Relaxed point defects in Mo (Im-3m)

Each is one defect in a periodic cell, named by the atoms that it adds and removes. Nearby atoms may have rearranged, and its site needn't be the most stable one. Unless it was free, the lattice is the bulk crystal's, which may come from another functional.

As in place of one Mo atom (AsMo53), relaxed in r2SCAN:
54
Lattice="0 0 -9.4528 0 9.4528 0 9.4528 0 0" pbc="T T T"
Mo 1.583 1.583 -7.869
Mo 4.726 1.58 -7.873
Mo 7.869 1.583 -7.869
Mo 1.58 4.726 -7.873
Mo 4.726 4.726 -7.88
Mo 7.873 4.726 -7.873
Mo 1.583 7.869 -7.869
Mo 4.726 7.873 -7.873
Mo 7.869 7.869 -7.869
Mo 0 0 -6.293
Mo 3.153 0 -6.3
Mo 6.3 0 -6.3
Mo 0 3.153 -6.3
Mo 3.151 3.151 -6.302
Mo 6.302 3.151 -6.302
Mo 0 6.3 -6.3
Mo 3.151 6.302 -6.302
Mo 6.302 6.302 -6.302
Mo 1.58 1.58 -4.726
Mo 4.726 1.572 -4.726
Mo 7.873 1.58 -4.726
Mo 1.572 4.726 -4.726
Mo 4.726 4.726 -4.726
Mo 7.88 4.726 -4.726
Mo 1.58 7.873 -4.726
Mo 4.726 7.88 -4.726
Mo 7.873 7.873 -4.726
Mo 0 0 -3.16
Mo 3.153 0 -3.153
Mo 6.3 0 -3.153
Mo 0 3.153 -3.153
Mo 3.151 3.151 -3.151
Mo 6.302 3.151 -3.151
Mo 0 6.3 -3.153
Mo 3.151 6.302 -3.151
Mo 6.302 6.302 -3.151
Mo 1.583 1.583 -1.583
Mo 4.726 1.58 -1.58
Mo 7.869 1.583 -1.583
Mo 1.58 4.726 -1.58
Mo 4.726 4.726 -1.572
Mo 7.873 4.726 -1.58
Mo 1.583 7.869 -1.583
Mo 4.726 7.873 -1.58
Mo 7.869 7.869 -1.583
As 0 0 0
Mo 3.16 0 0
Mo 6.293 0 0
Mo 0 3.16 0
Mo 3.153 3.153 0
Mo 6.3 3.153 0
Mo 0 6.293 0
Mo 3.153 6.3 0
Mo 6.3 6.3 0
